Relaxed structures: P63cm YInO3(10-10) on F-43m ScPtSb(100)

1 cell of YInO3(10-10) on 4 of ScPtSb(100), with [1-210] along [001]; the film is strained by +3.4% and +1.0% in the plane and −1.9% along its normal. The learned potential PET-MAD placed the film on the substrate, for up to three pairs of terminations. DFT then relaxed up to 6 Å on each side of the interface, with the rest of the substrate held and the rest of the film rigid, and the same atoms of each slab alone.

The strained slab of P63cm YInO3(10-10) alone (24 In, 72 O and 24 Y atoms), relaxed in r2SCAN+rVV10:
120
Lattice="4.482 4.482 0 -8.9639 8.9639 0 0 0 33.6" pbc="T T F"
O -4.239 4.634 7.01
O -0.285 6.423 6.997
O -6.296 9.377 6.995
O -4.507 13.333 7.014
In 1.035 1.686 7.168
O -0.448 3.094 7.224
In -1.557 8.057 7.168
O -2.965 9.541 7.225
Y -2.725 2.853 7.263
Y -7.209 7.337 7.262
O 1.878 5.606 8.66
O -5.478 7.215 8.657
O 2.169 2.423 8.828
In 3.405 4.093 8.763
Y -0.368 4.981 8.759
In -3.965 5.686 8.759
O -2.295 6.922 8.827
Y -4.854 9.46 8.757
O -2.474 4.064 9.038
O -3.937 11.566 9.038
O -0.541 0.652 10.56
In 1.231 1.849 10.608
Y -2.276 2.422 10.636
O -0.139 3.481 10.617
O -5.008 5.146 10.551
O -0.094 6.438 10.579
Y -6.775 6.887 10.633
In -1.725 7.858 10.608
O -6.307 9.188 10.579
O -3.354 9.231 10.618
O -2.505 4.033 12.228
O -3.896 11.606 12.228
O 2.255 2.394 12.367
In 3.491 4.1 12.371
Y -0.382 4.992 12.368
In -3.979 5.592 12.364
O -2.268 6.833 12.366
Y -4.856 9.484 12.367
O 1.92 5.532 12.512
O -5.421 7.15 12.51
O -0.323 3.29 14.002
O -3.179 9.393 14.001
O 0.015 0.153 14.146
In 1.25 1.86 14.143
Y -2.623 2.751 14.144
O -4.507 4.591 14.144
Y -7.098 7.243 14.144
In -1.738 7.834 14.144
O -0.264 6.273 14.284
O -6.137 9.366 14.283
O 1.738 2.894 15.922
In 3.486 4.099 15.922
O -2.332 4.208 15.922
Y -0.048 4.656 15.921
In -3.984 5.593 15.92
O 2.099 5.709 15.922
O -5.604 6.974 15.92
O -2.784 7.335 15.919
Y -4.531 9.137 15.919
O -4.072 11.433 15.921
O -0.264 6.274 17.558
O -6.137 9.365 17.558
O 0.014 0.153 17.697
In 1.25 1.859 17.701
Y -2.623 2.751 17.698
O -4.509 4.593 17.696
Y -7.097 7.243 17.697
In -1.738 7.833 17.694
O -0.321 3.291 17.842
O -3.18 9.391 17.84
O 1.918 5.531 19.332
O -5.421 7.152 19.331
O 2.256 2.394 19.476
In 3.49 4.101 19.473
Y -0.382 4.992 19.474
In -3.979 5.593 19.474
O -2.266 6.832 19.473
Y -4.857 9.484 19.473
O -2.505 4.032 19.613
O -3.896 11.607 19.613
O -5.025 5.094 21.249
Y -6.772 6.896 21.249
In -1.743 7.834 21.249
O -3.363 9.215 21.25
O -0.503 0.653 21.252
In 1.245 1.858 21.252
Y -2.289 2.415 21.251
O -0.142 3.468 21.252
O -0.091 6.449 21.251
O -6.313 9.192 21.251
O -2.501 4.019 22.878
O -3.9 11.585 22.875
In 3.481 4.074 23.017
Y -0.398 4.993 22.981
In -3.958 5.597 23.013
Y -4.872 9.486 22.981
O 2.237 2.348 23.066
O -2.228 6.84 23.061
O 1.93 5.531 23.16
O -5.411 7.151 23.158
O -0.343 3.28 24.599
O -3.159 9.425 24.597
O 0.047 0.049 24.797
O -4.412 4.551 24.795
In -1.656 7.862 24.849
In 1.218 1.774 24.853
Y -2.614 2.73 24.872
O -0.219 6.227 24.948
Y -7.091 7.216 24.872
O -6.109 9.301 24.95
Y 0.019 4.545 26.346
Y -4.425 9.063 26.345
In 3.318 3.849 26.441
O 2.115 5.52 26.437
In -3.73 5.763 26.44
O -5.399 6.967 26.436
O 1.505 2.8 26.618
O -2.218 4.382 26.579
O -2.684 7.577 26.613
O -4.264 11.3 26.574

The interface (24 In, 72 O, 28 Pt, 28 Sb, 28 Sc and 24 Y atoms), relaxed in r2SCAN+rVV10:
204
Lattice="4.482 4.482 0 -8.9639 8.9639 0 0 0 56" pbc="T T F"
Pt -2.237 4.48 6.846
Pt -6.719 8.962 6.846
Sb 2.245 2.415 7.839
Sb 2.243 6.547 7.843
Sb -2.237 6.897 7.839
Sb -2.239 11.029 7.843
Sc 0.034 4.483 8.026
Sc 4.453 4.484 8.025
Sc -4.448 8.965 8.026
Sc -0.029 8.966 8.025
Pt 0.003 2.242 9.545
Pt -4.479 6.724 9.545
Pt 0.002 6.724 9.546
Pt -4.48 11.206 9.546
Sc -2.237 2.239 11.105
Sc 2.245 2.247 11.105
Sb -4.476 4.483 11.127
Sb -0.001 4.483 11.127
Sc -6.719 6.721 11.105
Sc -2.237 6.729 11.105
Sb -8.958 8.965 11.127
Sb -4.483 8.965 11.127
Pt -2.241 4.482 12.692
Pt 2.241 4.482 12.692
Pt -6.723 8.964 12.692
Pt -2.241 8.964 12.692
Sc 0 0 14.277
Sb -2.241 2.241 14.277
Sb 2.241 2.241 14.277
Sc -4.482 4.482 14.277
Sc 0 4.482 14.277
Sb -6.723 6.723 14.277
Sb -2.241 6.723 14.277
Sc -4.482 8.964 14.277
Pt 0 2.241 15.862
Pt -4.482 6.723 15.862
Pt 0 6.723 15.862
Pt -4.482 11.205 15.862
Sb 0 0 17.446
Sc -2.241 2.241 17.446
Sc 2.241 2.241 17.446
Sb -4.482 4.482 17.446
Sb 0 4.482 17.446
Sc -6.723 6.723 17.446
Sc -2.241 6.723 17.446
Sb -4.482 8.964 17.446
Pt -2.241 4.482 19.031
Pt 2.241 4.482 19.031
Pt -6.723 8.964 19.031
Pt -2.241 8.964 19.031
Sc 0 0 20.616
Sb -2.241 2.241 20.616
Sb 2.241 2.241 20.616
Sc -4.482 4.482 20.616
Sc 0 4.482 20.616
Sb -6.723 6.723 20.616
Sb -2.241 6.723 20.616
Sc -4.482 8.964 20.616
Pt 0 2.241 22.2
Pt -4.482 6.723 22.2
Pt 0 6.723 22.2
Pt -4.482 11.205 22.2
Sc -6.713 6.74 23.719
Sb -0.005 0.023 23.833
Sc -2.22 2.284 23.769
Sc 2.241 2.31 23.781
Sb -0.006 4.505 23.827
Sc -2.248 6.731 23.784
Sb -4.474 8.981 23.777
Sb -0.024 8.977 23.823
Pt -6.68 9.008 25.279
Pt -2.291 8.977 25.329
Pt -2.232 4.535 25.364
Pt 2.248 4.589 25.382
Sb -6.698 6.769 26.696
Sb 1.465 6.868 26.715
Sb 2.077 2.27 26.811
Sb -2.448 6.791 26.872
Pt -0.556 2.029 26.992
Sc -4.497 9.31 27.116
Sc -0.116 4.641 27.322
Sc -4.478 12.993 27.493
Sc -4.401 4.446 28.209
Pt -4.688 7.041 28.503
O -4.392 9.687 29.13
O -0.186 4.782 29.32
O -4.574 12.594 29.361
In -1.27 2.73 29.479
In -2.457 10.444 29.533
O -2.978 4.278 29.611
O -1.298 8.527 29.577
Y -1.878 6.335 29.894
Y -6.259 11.045 29.888
O 0.559 2.217 30.364
In -4.916 7.894 31.165
In 0.964 4.825 31.254
O 2.609 6.192 31.289
O -6.488 9.4 31.327
Y 0.122 0.174 31.413
O -0.371 6.568 31.471
Y 0.067 8.857 31.528
O -1.693 10.608 31.497
O 2.618 3.486 31.568
O -3.287 6.468 31.568
O -2.769 4.134 33.041
O -4.123 11.766 33.015
In -1.212 2.668 33.112
O 0.037 4.391 33.137
O -4.446 8.875 33.094
In -2.736 10.115 33.212
Y -6.206 10.791 33.228
Y -1.772 6.245 33.261
O 0.387 1.284 33.368
O -1.243 8.559 33.382
O 2.628 3.466 34.81
O -3.475 6.323 34.812
Y -4.014 4.022 34.953
In 1.069 4.907 34.953
O 2.308 6.621 34.953
O -6.612 6.66 34.955
In -4.905 7.895 34.952
Y -8.486 8.512 34.953
O -0.492 6.381 35.093
O -6.363 9.473 35.093
O 0.209 1.042 36.729
In -1.172 2.661 36.729
O 0.57 3.861 36.728
O -2.557 4.314 36.731
Y -2.109 6.597 36.73
O -3.871 8.384 36.731
O -1.056 8.745 36.731
In -2.666 10.132 36.731
Y -6.592 11.078 36.729
O -4.296 11.537 36.73
O -0.491 6.382 38.367
O -6.364 9.472 38.367
Y -4.014 4.022 38.507
In 1.068 4.907 38.503
O 2.309 6.619 38.505
O -6.612 6.66 38.506
In -4.906 7.895 38.51
Y -8.486 8.513 38.506
O 2.626 3.465 38.649
O -3.474 6.324 38.651
O 0.387 1.225 40.14
O -1.234 8.564 40.141
In -1.172 2.666 40.283
O 0.067 4.38 40.283
Y -1.773 6.263 40.283
O -4.371 8.901 40.285
In -2.664 10.136 40.282
Y -6.245 10.753 40.282
O -2.733 4.141 40.423
O -4.122 11.714 40.422
O 2.45 3.283 42.059
Y -4.35 4.356 42.06
In 1.069 4.902 42.058
O -6.112 6.143 42.061
O 2.811 6.102 42.058
O -3.297 6.503 42.061
O -0.316 6.555 42.06
In -4.907 7.891 42.061
Y -8.833 8.837 42.058
O -6.537 9.296 42.06
O -2.732 4.141 43.696
O -4.123 11.713 43.697
In -1.173 2.666 43.833
O 0.068 4.378 43.834
Y -1.773 6.263 43.837
O -4.371 8.901 43.836
In -2.665 10.136 43.84
Y -6.245 10.754 43.835
O 0.385 1.224 43.978
O -1.233 8.565 43.981
O 2.636 3.464 45.453
O -3.457 6.332 45.453
O -2.121 2.133 45.649
Y -4.028 4.035 45.559
In 1.091 4.914 45.6
O -6.605 6.605 45.65
In -4.907 7.877 45.6
Y -8.505 8.521 45.56
O -0.483 6.387 45.748
O -6.379 9.455 45.746
O -2.557 4.355 47.296
O -4.348 11.529 47.296
O 0.272 1.03 47.429
In -1.109 2.699 47.441
O 0.628 3.866 47.387
O -3.858 8.342 47.386
O -1.023 8.699 47.431
In -2.692 10.079 47.443
Y -2.09 6.586 47.456
Y -6.577 11.064 47.453
Y -3.894 3.987 48.955
In 1.26 5.133 49.028
O -0.391 6.369 49.009
In -5.127 7.71 49.027
O -6.362 9.359 49.003
Y -3.98 12.865 48.954
O -2.15 2.445 49.206
O 2.766 3.753 49.208
O -3.743 6.207 49.208
O -2.437 11.119 49.209

The strained slab of P63cm YInO3(10-10) alone (24 In, 72 O and 24 Y atoms), relaxed in r2SCAN+rVV10:
120
Lattice="4.482 4.482 0 -8.9639 8.9639 0 0 0 33.6" pbc="T T F"
O 0.469 1.759 7.008
O 0.017 4.929 6.998
O -1.56 8.694 7.009
O -4.729 9.145 6.998
In -1.046 3.137 7.166
O -2.694 4.383 7.209
Y -1.718 6.477 7.248
In -2.938 10.209 7.167
Y -6.278 10.88 7.247
O -4.184 11.857 7.209
Y 0.088 0.109 8.745
Y -4.392 4.593 8.746
O -1.668 1.873 8.807
O 2.453 3.522 8.773
In 1.071 5.191 8.756
O -6.156 6.349 8.809
O -3.323 6.71 8.775
In -4.992 8.091 8.756
O -0.374 6.848 8.907
O -6.649 9.536 8.905
O -2.785 4.396 10.451
O 0.054 4.627 10.545
O -4.427 9.104 10.547
O -4.197 11.95 10.452
In -1.209 2.922 10.592
Y -1.85 6.526 10.636
In -2.724 10.371 10.594
Y -6.324 11.015 10.634
O 0.34 1.474 10.748
O -1.276 8.822 10.748
O 2.568 3.716 12.215
O -3.534 6.573 12.217
O -2.233 2.389 12.358
Y -4.073 4.272 12.358
In 1.009 5.158 12.358
O -6.672 6.91 12.361
In -4.965 8.145 12.357
Y -8.545 8.762 12.358
O -0.551 6.632 12.498
O -6.423 9.723 12.498
O 0.15 1.292 14.134
Y 2.312 2.364 14.134
In -1.232 2.911 14.134
O 0.51 4.112 14.133
O -2.616 4.564 14.136
Y -2.168 6.847 14.135
O -3.93 8.634 14.136
O -1.116 8.995 14.136
In -2.725 10.382 14.136
O -4.355 11.787 14.136
O -0.55 6.632 15.772
O -6.423 9.723 15.772
O -2.232 2.387 15.91
Y -4.074 4.272 15.912
In 1.009 5.157 15.908
O -6.671 6.91 15.911
In -4.966 8.145 15.915
Y -8.545 8.763 15.911
O 2.567 3.716 16.054
O -3.533 6.574 16.056
O 0.327 1.475 17.545
O -1.293 8.814 17.546
In -1.232 2.917 17.688
O 0.008 4.63 17.688
Y -1.832 6.513 17.688
O -4.431 9.151 17.69
In -2.724 10.386 17.687
Y -6.304 11.003 17.688
O -2.792 4.391 17.828
O -4.181 11.964 17.827
Y 0.071 0.123 19.463
O -1.731 1.871 19.463
O 2.391 3.533 19.464
Y -4.409 4.606 19.465
In 1.009 5.152 19.463
O -6.171 6.393 19.466
O -3.357 6.754 19.466
O -0.375 6.805 19.465
In -4.966 8.141 19.466
O -6.596 9.546 19.465
O -2.791 4.391 21.102
O -4.182 11.963 21.102
In -1.232 2.917 21.238
O 0.009 4.628 21.239
Y -1.833 6.513 21.242
O -4.43 9.151 21.241
In -2.725 10.386 21.245
Y -6.304 11.004 21.24
O 0.326 1.475 21.384
O -1.292 8.815 21.386
O 2.577 3.714 22.858
O -3.516 6.582 22.859
Y -4.087 4.285 22.964
In 1.032 5.164 23.005
In -4.966 8.128 23.005
Y -8.565 8.772 22.965
O -2.18 2.383 23.054
O -6.664 6.856 23.055
O -0.543 6.637 23.153
O -6.438 9.705 23.151
O -2.616 4.606 24.701
O -4.407 11.779 24.701
O 0.213 1.281 24.835
In -1.168 2.949 24.846
O 0.569 4.117 24.792
O -3.918 8.592 24.791
O -1.082 8.949 24.836
In -2.752 10.329 24.848
Y 2.327 2.35 24.858
Y -2.15 6.836 24.861
Y -3.953 4.237 26.36
In 1.2 5.384 26.433
O -0.451 6.619 26.414
In -5.186 7.961 26.432
Y -8.521 8.634 26.359
O -6.422 9.61 26.408
O -2.209 2.695 26.611
O 2.706 4.003 26.613
O -3.802 6.457 26.613
O -2.496 11.37 26.614

The interface (24 In, 72 O, 28 Pt, 28 Sb, 28 Sc and 24 Y atoms), relaxed in r2SCAN+rVV10:
204
Lattice="4.482 4.482 0 -8.9639 8.9639 0 0 0 56" pbc="T T F"
Pt -2.237 4.48 6.836
Pt -6.719 8.962 6.836
Sb 2.245 2.415 7.829
Sb 2.243 6.547 7.833
Sb -2.237 6.897 7.829
Sb -2.239 11.029 7.833
Sc 0.034 4.483 8.016
Sc 4.453 4.484 8.015
Sc -4.448 8.965 8.016
Sc -0.029 8.966 8.015
Pt 0.003 2.242 9.535
Pt -4.479 6.724 9.535
Pt 0.002 6.724 9.536
Pt -4.48 11.206 9.536
Sc -2.237 2.239 11.095
Sc 2.245 2.247 11.095
Sb -4.476 4.483 11.117
Sb -0.001 4.483 11.117
Sc -6.719 6.721 11.095
Sc -2.237 6.729 11.095
Sb -8.958 8.965 11.117
Sb -4.483 8.965 11.117
Pt -2.241 4.482 12.682
Pt 2.241 4.482 12.682
Pt -6.723 8.964 12.682
Pt -2.241 8.964 12.682
Sc 0 0 14.267
Sb -2.241 2.241 14.267
Sb 2.241 2.241 14.267
Sc -4.482 4.482 14.267
Sc 0 4.482 14.267
Sb -6.723 6.723 14.267
Sb -2.241 6.723 14.267
Sc -4.482 8.964 14.267
Pt 0 2.241 15.851
Pt -4.482 6.723 15.851
Pt 0 6.723 15.851
Pt -4.482 11.205 15.851
Sb 0 0 17.436
Sc -2.241 2.241 17.436
Sc 2.241 2.241 17.436
Sb -4.482 4.482 17.436
Sb 0 4.482 17.436
Sc -6.723 6.723 17.436
Sc -2.241 6.723 17.436
Sb -4.482 8.964 17.436
Pt -2.241 4.482 19.021
Pt 2.241 4.482 19.021
Pt -6.723 8.964 19.021
Pt -2.241 8.964 19.021
Sc 0 0 20.605
Sb -2.241 2.241 20.605
Sb 2.241 2.241 20.605
Sc -4.482 4.482 20.605
Sc 0 4.482 20.605
Sb -6.723 6.723 20.605
Sb -2.241 6.723 20.605
Sc -4.482 8.964 20.605
Pt 0 2.241 22.19
Pt -4.482 6.723 22.19
Pt 0 6.723 22.19
Pt -4.482 11.205 22.19
Sc 2.221 2.233 23.697
Sc -2.237 2.241 23.764
Sb 0.019 4.476 23.814
Sc -2.27 6.68 23.755
Sb -4.484 8.943 23.828
Sb -0.012 8.944 23.815
Sc -2.251 11.151 23.777
Sb -4.483 13.433 23.771
Pt -2.276 4.436 25.346
Pt 2.296 4.487 25.319
Pt -6.769 8.952 25.304
Pt -2.261 8.85 25.38
Sb -1.481 6.569 26.717
Sb -6.672 11.21 26.663
Sb -6.582 6.691 26.803
Sb -2.045 2.191 26.85
Pt -3.94 6.937 26.96
Sc -4.442 13.161 27.141
Sc 0.104 8.793 27.286
Sc -4.532 9.408 27.497
Sc 0.034 4.556 28.143
Pt 0.277 1.979 28.381
O 0.211 8.624 29.345
O -4.486 12.866 29.299
In -3.197 6.158 29.419
O -4.616 9.998 29.386
In 2.665 2.762 29.494
O -1.42 4.6 29.543
O 1.367 4.845 29.572
Y -2.584 2.584 29.831
Y -2.673 11.35 29.867
O -5.012 6.956 30.159
In 0.52 0.824 31.14
In -0.894 8.303 31.234
O -1.006 2.32 31.295
O -2.522 6.959 31.279
O -2.496 9.72 31.293
O 1.836 2.543 31.414
Y 0.011 4.413 31.427
Y -4.543 8.729 31.369
O -6.944 8.329 31.507
O 0.543 6.744 31.562
O -1.688 4.453 32.989
O -4.558 10.529 32.985
In 2.881 3.049 33.141
O 4.08 4.789 33.065
In -3.137 6.014 33.08
O -0.388 9.261 33.08
Y 2.235 6.612 33.207
Y -2.258 11.074 33.181
O 1.269 4.527 33.298
O -4.619 7.567 33.301
In 0.593 0.785 34.899
O -0.791 2.438 34.901
Y -0.344 4.721 34.9
O -2.105 6.508 34.901
O 0.709 6.868 34.901
O -6.989 8.13 34.899
In -0.901 8.256 34.901
Y -4.827 9.202 34.898
O -2.531 9.661 34.9
O -6.629 10.949 34.898
O 1.274 4.506 36.537
O -4.598 7.596 36.537
In 2.834 3.031 36.673
O 4.075 4.743 36.675
In -3.141 6.019 36.68
Y 2.233 6.628 36.677
O -0.365 9.265 36.676
Y -2.239 11.118 36.676
O -1.709 4.448 36.821
O -4.572 10.553 36.819
O 0.531 6.688 38.311
O -6.812 8.313 38.31
In 0.593 0.79 38.453
O 1.832 2.504 38.452
Y -0.008 4.387 38.453
O -2.606 7.025 38.455
In -0.899 8.26 38.452
Y -4.48 8.877 38.452
O -0.968 2.264 38.593
O -2.357 9.838 38.592
In 2.834 3.026 40.228
O -1.532 4.627 40.231
O 1.45 4.679 40.23
In -3.142 6.015 40.23
Y 1.897 6.962 40.23
O -4.772 7.42 40.23
O 0.136 8.749 40.231
O -4.748 10.37 40.229
Y -2.586 11.443 40.228
O -4.388 13.19 40.228
O -0.967 2.265 41.866
O -2.357 9.837 41.867
In 0.593 0.79 42.003
O 1.834 2.502 42.004
Y -0.008 4.387 42.007
O -2.606 7.024 42.006
In -0.9 8.26 42.01
Y -4.48 8.877 42.005
O -6.813 8.312 42.148
O 0.532 6.689 42.15
O -1.71 4.447 43.641
O -4.571 10.554 43.639
In 2.834 3.031 43.783
O 4.073 4.745 43.782
In -3.14 6.019 43.781
Y 2.233 6.628 43.782
O -0.365 9.266 43.785
Y -2.239 11.118 43.782
O 1.273 4.505 43.922
O -4.598 7.597 43.922
In 0.619 0.805 45.538
Y -0.339 4.735 45.516
O 0.72 6.872 45.541
O -6.976 8.139 45.538
In -0.912 8.239 45.54
Y -4.836 9.203 45.516
O -0.802 2.433 45.574
O -2.111 6.472 45.593
O -2.535 9.665 45.572
O -6.58 10.971 45.598
O 1.298 4.534 47.118
O -4.637 7.561 47.117
O 4.152 4.725 47.318
O -0.348 9.191 47.318
In 2.929 3.048 47.392
In -3.152 5.931 47.389
Y 2.231 6.636 47.394
Y -2.256 11.111 47.392
O -1.637 4.405 47.499
O -4.508 10.499 47.499
Y 0.101 4.285 48.895
O 0.335 6.563 48.948
O -6.663 8.528 48.95
Y -4.388 8.759 48.894
In 0.826 0.977 48.975
In -1.08 8.035 48.976
O -0.809 2.239 49.168
O 1.89 2.783 49.151
O -2.883 6.966 49.15
O -2.342 9.667 49.166

The strained slab of P63cm YInO3(10-10) alone (24 In, 72 O and 24 Y atoms), relaxed in r2SCAN+rVV10:
120
Lattice="4.482 4.482 0 -8.9639 8.9639 0 0 0 33.6" pbc="T T F"
O 1.613 4.667 7.046
O -4.916 7.102 7.046
O 0.048 8.396 6.994
O -8.647 8.666 6.994
In 2.99 3.144 7.157
O -1.725 4.51 7.182
In -3.394 5.724 7.158
O -4.76 10.44 7.181
Y 1.783 6.899 7.261
Y -2.667 11.414 7.26
O -1.021 2.179 8.657
Y -0.035 4.267 8.734
Y -4.516 8.75 8.732
O -2.429 9.735 8.654
In 0.615 0.74 8.753
O 1.783 2.471 8.8
O -2.721 6.93 8.8
In -0.99 8.098 8.753
O 0.512 6.537 9.012
O -6.786 8.204 9.01
O -1.716 4.325 10.445
O -4.574 10.431 10.445
O 4.068 4.654 10.537
O -0.422 9.123 10.537
In 2.832 2.918 10.582
In -3.17 5.879 10.582
Y 2.226 6.481 10.622
Y -2.245 10.971 10.619
O 1.254 4.38 10.727
O -4.627 7.462 10.727
In 0.587 0.652 12.348
Y -0.35 4.588 12.35
O -6.995 7.997 12.349
Y -4.833 9.069 12.348
O -2.537 9.528 12.35
O -6.635 10.816 12.348
O -0.797 2.305 12.35
O -2.111 6.375 12.351
O 0.703 6.735 12.351
In -0.907 8.123 12.35
O 1.268 4.373 13.986
O -4.604 7.463 13.986
In 2.828 2.898 14.123
O 4.069 4.61 14.124
In -3.147 5.886 14.13
Y 2.227 6.495 14.127
O -0.371 9.132 14.126
Y -2.245 10.985 14.125
O -1.715 4.315 14.27
O -4.578 10.42 14.268
O 0.525 6.555 15.761
O -6.818 8.18 15.759
In 0.587 0.657 15.902
O 1.826 2.371 15.902
Y -0.014 4.254 15.902
O -2.612 6.892 15.905
In -0.905 8.127 15.901
Y -4.486 8.744 15.902
O -0.974 2.131 16.042
O -2.363 9.705 16.042
In 2.828 2.893 17.678
O -1.538 4.494 17.68
O 1.444 4.546 17.68
In -3.148 5.882 17.68
Y 1.891 6.829 17.679
O -4.778 7.287 17.68
O 0.13 8.616 17.68
O -4.754 10.238 17.678
Y -2.592 11.31 17.678
O -4.394 13.057 17.677
O -0.973 2.132 19.316
O -2.364 9.704 19.316
In 0.587 0.657 19.452
O 1.828 2.369 19.454
Y -0.014 4.254 19.456
O -2.612 6.891 19.455
In -0.906 8.127 19.459
Y -4.486 8.745 19.455
O 0.526 6.556 19.6
O -6.819 8.179 19.598
O -1.716 4.314 21.09
O -4.577 10.421 21.089
In 2.828 2.898 21.232
O 4.067 4.612 21.232
In -3.146 5.886 21.231
Y 2.227 6.495 21.232
O -0.371 9.133 21.234
Y -2.245 10.985 21.232
O 1.267 4.372 21.372
O -4.604 7.464 21.371
In 0.613 0.672 22.987
O -0.808 2.3 23.023
Y -0.345 4.602 22.966
O -2.117 6.339 23.043
O 0.714 6.739 22.99
O -6.982 8.006 22.988
In -0.918 8.106 22.989
Y -4.842 9.07 22.966
O -2.541 9.532 23.022
O -6.585 10.838 23.047
O 1.292 4.401 24.567
O -4.643 7.428 24.567
O 4.146 4.592 24.767
In -3.158 5.798 24.839
Y 2.225 6.503 24.844
O -0.354 9.057 24.768
Y -2.262 10.978 24.842
In -6.041 11.879 24.841
O -1.643 4.272 24.949
O -4.514 10.366 24.949
Y 0.095 4.152 26.344
Y -4.394 8.626 26.343
In 0.82 0.844 26.425
O 0.329 6.43 26.398
In -1.086 7.902 26.426
O -6.669 8.396 26.399
O -0.815 2.106 26.618
O 1.884 2.65 26.601
O -2.889 6.833 26.6
O -2.348 9.534 26.616
